Relaxed surfaces of HfSi (Pnma)

Miller indices refer to the conventional cell with roughly a = 6.9 Å, b = 3.8 Å, c = 5.2 Å. A slab's termination, or an adsorbate's site, needn't be the most stable one. Unless it was free, the lattice is the bulk crystal's, which may come from another functional.

A (001) slab (8 Hf and 8 Si atoms), relaxed in r2SCAN:
16
Lattice="3.7717 0 0 0 6.8684 0 0 0 24.138" pbc="T T F"
Si 2.829 3.656 7.534
Hf 0.943 5.442 7.659
Si 2.829 0.277 8.574
Hf 0.943 2.258 8.819
Hf 2.829 4.666 10.148
Si 0.943 6.576 10.187
Si 0.943 3.144 11.348
Hf 2.829 1.215 11.362
Si 2.829 3.725 12.79
Hf 0.943 5.653 12.776
Si 2.829 0.293 13.951
Hf 0.943 2.203 13.99
Hf 2.829 4.611 15.319
Si 0.943 6.591 15.564
Hf 2.829 1.426 16.479
Si 0.943 3.213 16.604

A (001) slab with H added as an adsorbate (1 H, 16 Hf and 16 Si atoms), relaxed in r2SCAN with the first 16 atoms held:
33
Lattice="-7.5434 0 0 -3.7717 -6.8684 0 0 0 24.138" pbc="T T F"
Si -8.486 -3.213 6.284
Si -4.715 -3.213 6.284
Hf -6.6 -1.426 6.409
Hf -2.829 -1.426 6.409
Si -8.486 -6.591 7.324
Si -4.715 -6.591 7.324
Hf -6.6 -4.611 7.569
Hf -2.829 -4.611 7.569
Hf -8.486 -2.203 8.898
Hf -4.715 -2.203 8.898
Si -6.6 -0.293 8.937
Si -2.829 -0.293 8.937
Hf -8.486 -5.653 10.112
Hf -4.715 -5.653 10.112
Si -6.6 -3.725 10.098
Si -2.829 -3.725 10.098
Hf -6.6 -1.218 11.535
Hf -2.829 -1.214 11.494
Si -8.486 -3.148 11.551
Si -4.714 -3.148 11.551
Si -8.499 -6.576 12.707
Si -4.702 -6.576 12.707
Hf -6.6 -4.678 12.749
Hf -2.829 -4.654 12.768
Hf -8.536 -2.265 14.079
Hf -4.665 -2.265 14.079
Si -2.829 -0.297 14.16
Si -6.6 -0.265 14.371
Hf -8.354 -5.489 15.318
Hf -4.847 -5.489 15.318
Si -6.6 -3.552 15.251
Si -2.829 -3.747 15.388
H -6.6 -5.857 16.413

A (001) slab with H added as an adsorbate (1 H, 16 Hf and 16 Si atoms), relaxed in r2SCAN with the first 16 atoms held:
33
Lattice="-7.5434 0 0 -3.7717 -6.8684 0 0 0 24.138" pbc="T T F"
Si -8.486 -3.213 6.284
Si -4.715 -3.213 6.284
Hf -6.6 -1.426 6.409
Hf -2.829 -1.426 6.409
Si -8.486 -6.591 7.324
Si -4.715 -6.591 7.324
Hf -6.6 -4.611 7.569
Hf -2.829 -4.611 7.569
Hf -8.486 -2.203 8.898
Hf -4.715 -2.203 8.898
Si -6.6 -0.293 8.937
Si -2.829 -0.293 8.937
Hf -8.486 -5.653 10.112
Hf -4.715 -5.653 10.112
Si -6.6 -3.725 10.098
Si -2.829 -3.725 10.098
Hf -6.599 -1.216 11.515
Hf -2.83 -1.216 11.515
Si -8.486 -3.146 11.554
Si -4.715 -3.136 11.557
Si -8.486 -6.581 12.731
Si -4.715 -6.581 12.697
Hf -6.59 -4.665 12.732
Hf -2.839 -4.665 12.732
Hf -8.486 -2.275 14.08
Hf -4.715 -2.259 14.112
Si -6.618 -0.286 14.266
Si -2.812 -0.286 14.266
Hf -4.715 -5.455 15.239
Si -6.607 -3.692 15.346
Si -2.822 -3.692 15.346
Hf -8.486 -5.545 15.357
H -8.486 -6.713 16.82

A (001) slab with H added as an adsorbate (1 H, 16 Hf and 16 Si atoms), relaxed in r2SCAN with the first 16 atoms held:
33
Lattice="-7.5434 0 0 -3.7717 -6.8684 0 0 0 24.138" pbc="T T F"
Si -8.486 -3.213 6.284
Si -4.715 -3.213 6.284
Hf -6.6 -1.426 6.409
Hf -2.829 -1.426 6.409
Si -8.486 -6.591 7.324
Si -4.715 -6.591 7.324
Hf -6.6 -4.611 7.569
Hf -2.829 -4.611 7.569
Hf -8.486 -2.203 8.898
Hf -4.715 -2.203 8.898
Si -6.6 -0.293 8.937
Si -2.829 -0.293 8.937
Hf -8.486 -5.653 10.112
Hf -4.715 -5.653 10.112
Si -6.6 -3.725 10.098
Si -2.829 -3.725 10.098
Si -8.486 -3.148 11.546
Si -4.715 -3.148 11.546
Hf -6.6 -1.216 11.513
Hf -2.829 -1.224 11.538
Si -8.477 -6.578 12.697
Si -4.724 -6.578 12.697
Hf -2.829 -4.672 12.747
Hf -6.6 -4.663 12.76
Hf -8.441 -2.247 14.069
Hf -4.76 -2.247 14.069
Si -6.6 -0.266 14.259
Si -2.829 -0.282 14.371
Hf -8.523 -5.442 15.239
Hf -4.677 -5.442 15.239
Si -2.829 -3.547 15.262
Si -6.6 -3.679 15.38
H -2.829 -5.007 16.279
